Relaxed structures from a DFT study of gaseous IrCl3(NH2); name: amidotrichloroiridium

They can include metastable forms and fragments. An ion may have rearranged or come apart. Learned potentials proposed many of the starting structures.

The neutral form of IrCl3(NH2) (3 Cl, 2 H, 1 Ir and 1 N atoms, doublet), relaxed in ωB97X-D3(BJ):
7
pbc="F F F"
Ir -0.618 0.26 -0.18
Cl -1.336 -1.738 -0.924
Cl 0.161 2.372 -0.165
Cl -2.403 0.685 1.042
N 1.097 -0.386 -0.083
H 1.838 0.192 0.301
H 1.261 -1.384 0.007

The cation of IrCl3(NH2) (3 Cl, 2 H, 1 Ir and 1 N atoms, charge +1, singlet), relaxed in ωB97X-D3(BJ):
7
pbc="F F F"
Ir -0.67 -0.096 -0.062
Cl -1.423 -0.835 -1.94
Cl -0.134 1.929 -0.774
Cl -1.941 0.538 1.558
N 1.048 -0.449 0.33
H 1.769 0.251 0.162
H 1.351 -1.338 0.725

The anion of IrCl3(NH2) (3 Cl, 2 H, 1 Ir and 1 N atoms, charge -1, triplet), relaxed in ωB97X-D3(BJ):
7
pbc="F F F"
Ir -0.579 0.301 0.079
Cl -1.599 -1.69 -0.394
Cl 0.557 2.233 0.534
Cl -2.635 1.365 0.379
N 1.1 -0.57 -0.158
H 1.174 -1.549 -0.392
H 1.981 -0.089 -0.049
